Relaxed structures: SrMg3PbN4

A uniaxial stress strained SrMg3PbN4 along [001]. Positive strain is tensile. Indices refer to the conventional cell of the ordered crystal (Cm). The atoms and the rest of the lattice relaxed, so that the only stress is the imposed one.

SrMg3PbN4 (Cm), -3% uniaxial strain along [001], relaxed in r2SCAN (VASP):
{"group": "Cm", "cell": {"a": 11.983, "b": 3.524, "c": 8.345, "beta": 132.76}, "sites": [["Mg", "2a", 0.1332, 0.5, 0.4462], ["Mg", "2a", 0.2026, 0, 0.8254], ["Mg", "2a", 0.3292, 0.5, 0.1654], ["N", "2a", 0.1086, 0.5, 0.8301], ["N", "2a", 0.2456, 0, 0.6314], ["N", "2a", 0.2508, 0.5, 0.3204], ["N", "2a", 0.4126, 0, 0.15], ["Pb", "2a", 0.3753, 0, 0.5352], ["Sr", "2a", 0.0036, 0, 0.9986]]}

SrMg3PbN4 (Cm), -3% uniaxial strain along [001], relaxed in PBEsol (VASP):
{"group": "Cm", "cell": {"a": 11.997, "b": 3.515, "c": 8.343, "beta": 132.91}, "sites": [["Mg", "2a", 0.1338, 0.5, 0.448], ["Mg", "2a", 0.2017, 0, 0.8242], ["Mg", "2a", 0.3297, 0.5, 0.1665], ["N", "2a", 0.1079, 0.5, 0.8295], ["N", "2a", 0.2486, 0.5, 0.3181], ["N", "2a", 0.249, 0, 0.6352], ["N", "2a", 0.4132, 0, 0.1498], ["Pb", "2a", 0.375, 0, 0.5338], ["Sr", "2a", 0.0026, 0, 0.9977]]}

SrMg3PbN4 (Cm), -1.5% uniaxial strain along [001], relaxed in r2SCAN (VASP):
{"group": "Cm", "cell": {"a": 12.007, "b": 3.511, "c": 8.466, "beta": 132.94}, "sites": [["Mg", "2a", 0.1311, 0.5, 0.4426], ["Mg", "2a", 0.2025, 0, 0.8247], ["Mg", "2a", 0.3297, 0.5, 0.1649], ["N", "2a", 0.1085, 0.5, 0.8331], ["N", "2a", 0.2409, 0, 0.6268], ["N", "2a", 0.2543, 0.5, 0.323], ["N", "2a", 0.4126, 0, 0.1456], ["Pb", "2a", 0.3755, 0, 0.5397], ["Sr", "2a", 0.0063, 0, 0.0024]]}

SrMg3PbN4 (Cm), -1.5% uniaxial strain along [001], relaxed in PBEsol (VASP):
{"group": "Cm", "cell": {"a": 11.775, "b": 3.515, "c": 8.475, "beta": 131.37}, "sites": [["Mg", "2a", 0.1208, 0.5, 0.4284], ["Mg", "2a", 0.201, 0, 0.8219], ["Mg", "2a", 0.3359, 0.5, 0.1656], ["N", "2a", 0.1056, 0.5, 0.8467], ["N", "2a", 0.2119, 0, 0.594], ["N", "2a", 0.2677, 0.5, 0.3367], ["N", "2a", 0.4121, 0, 0.1281], ["Pb", "2a", 0.3765, 0, 0.5535], ["Sr", "2a", 0.0299, 0, 0.0278]]}

SrMg3PbN4 (Cm), +1.5% uniaxial strain along [001], relaxed in r2SCAN (VASP):
{"group": "Cm", "cell": {"a": 12.305, "b": 3.491, "c": 8.723, "beta": 134.81}, "sites": [["Mg", "2a", 0.1633, 0.5, 0.838], ["Mg", "2a", 0.1853, 0, 0.5525], ["Mg", "2a", 0.3812, 0, 0.178], ["N", "2a", 0.1125, 0.5, 0.3612], ["N", "2a", 0.2636, 0, 0.8511], ["N", "2a", 0.2882, 0.5, 0.1768], ["N", "2a", 0.4333, 0, 0.6829], ["Pb", "2a", 0.3346, 0.5, 0.4606], ["Sr", "2a", 0.4968, 0.5, 0.9961]]}

SrMg3PbN4 (Cm), +1.5% uniaxial strain along [001], relaxed in PBEsol (VASP):
{"group": "Cm", "cell": {"a": 12.135, "b": 3.497, "c": 8.683, "beta": 134.01}, "sites": [["Mg", "2a", 0.1142, 0.5, 0.4107], ["Mg", "2a", 0.3208, 0.5, 0.1846], ["Mg", "2a", 0.3391, 0, 0.5185], ["N", "2a", 0.0664, 0.5, 0.8239], ["N", "2a", 0.1945, 0, 0.581], ["N", "2a", 0.2418, 0.5, 0.3294], ["N", "2a", 0.3875, 0, 0.1239], ["Pb", "2a", 0.163, 0, 0.7901], ["Sr", "2a", 0.0139, 0, 0.0176]]}

SrMg3PbN4 (Cm), +3% uniaxial strain along [001], relaxed in r2SCAN (VASP):
{"group": "Cm", "cell": {"a": 12.24, "b": 3.494, "c": 8.678, "beta": 133.65}, "sites": [["Mg", "2a", 0.1147, 0.5, 0.4106], ["Mg", "2a", 0.3207, 0.5, 0.1862], ["Mg", "2a", 0.3375, 0, 0.5169], ["N", "2a", 0.0647, 0.5, 0.8186], ["N", "2a", 0.1955, 0, 0.5815], ["N", "2a", 0.241, 0.5, 0.3289], ["N", "2a", 0.3877, 0, 0.1278], ["Pb", "2a", 0.1655, 0, 0.7928], ["Sr", "2a", 0.0139, 0, 0.0164]]}

SrMg3PbN4 (Cm), +3% uniaxial strain along [001], relaxed in PBEsol (VASP):
{"group": "Cm", "cell": {"a": 12.07, "b": 3.497, "c": 8.646, "beta": 132.82}, "sites": [["Mg", "2a", 0.1612, 0.5, 0.4787], ["Mg", "2a", 0.1738, 0, 0.8103], ["Mg", "2a", 0.3889, 0, 0.5931], ["N", "2a", 0.1124, 0.5, 0.8804], ["N", "2a", 0.2565, 0, 0.6685], ["N", "2a", 0.3167, 0.5, 0.4314], ["N", "2a", 0.436, 0, 0.1771], ["Pb", "2a", 0.3356, 0.5, 0.2076], ["Sr", "2a", 0.4777, 0.5, 0.9732]]}

SrMg3PbN4 (Cm), +3% uniaxial strain along [001], other dimensions held, relaxed in r2SCAN (VASP):
{"group": "Cm", "cell": {"a": 12.322, "b": 3.498, "c": 8.758, "beta": 134.03}, "sites": [["Mg", "2a", 0.1649, 0.5, 0.8388], ["Mg", "2a", 0.1866, 0, 0.5561], ["Mg", "2a", 0.3808, 0, 0.1779], ["N", "2a", 0.1127, 0.5, 0.367], ["N", "2a", 0.2679, 0, 0.8554], ["N", "2a", 0.2841, 0.5, 0.173], ["N", "2a", 0.4337, 0, 0.6783], ["Pb", "2a", 0.3314, 0.5, 0.457], ["Sr", "2a", 0.4968, 0.5, 0.9938]]}

SrMg3PbN4 (Cm), +3% uniaxial strain along [001], other dimensions held, relaxed in PBEsol (VASP):
{"group": "Cm", "cell": {"a": 12.357, "b": 3.49, "c": 8.74, "beta": 134.21}, "sites": [["Mg", "2a", 0.1638, 0.5, 0.8386], ["Mg", "2a", 0.1849, 0, 0.5532], ["Mg", "2a", 0.3821, 0, 0.1799], ["N", "2a", 0.1125, 0.5, 0.3617], ["N", "2a", 0.2681, 0, 0.8551], ["N", "2a", 0.2873, 0.5, 0.176], ["N", "2a", 0.4336, 0, 0.681], ["Pb", "2a", 0.3325, 0.5, 0.4583], ["Sr", "2a", 0.494, 0.5, 0.9934]]}
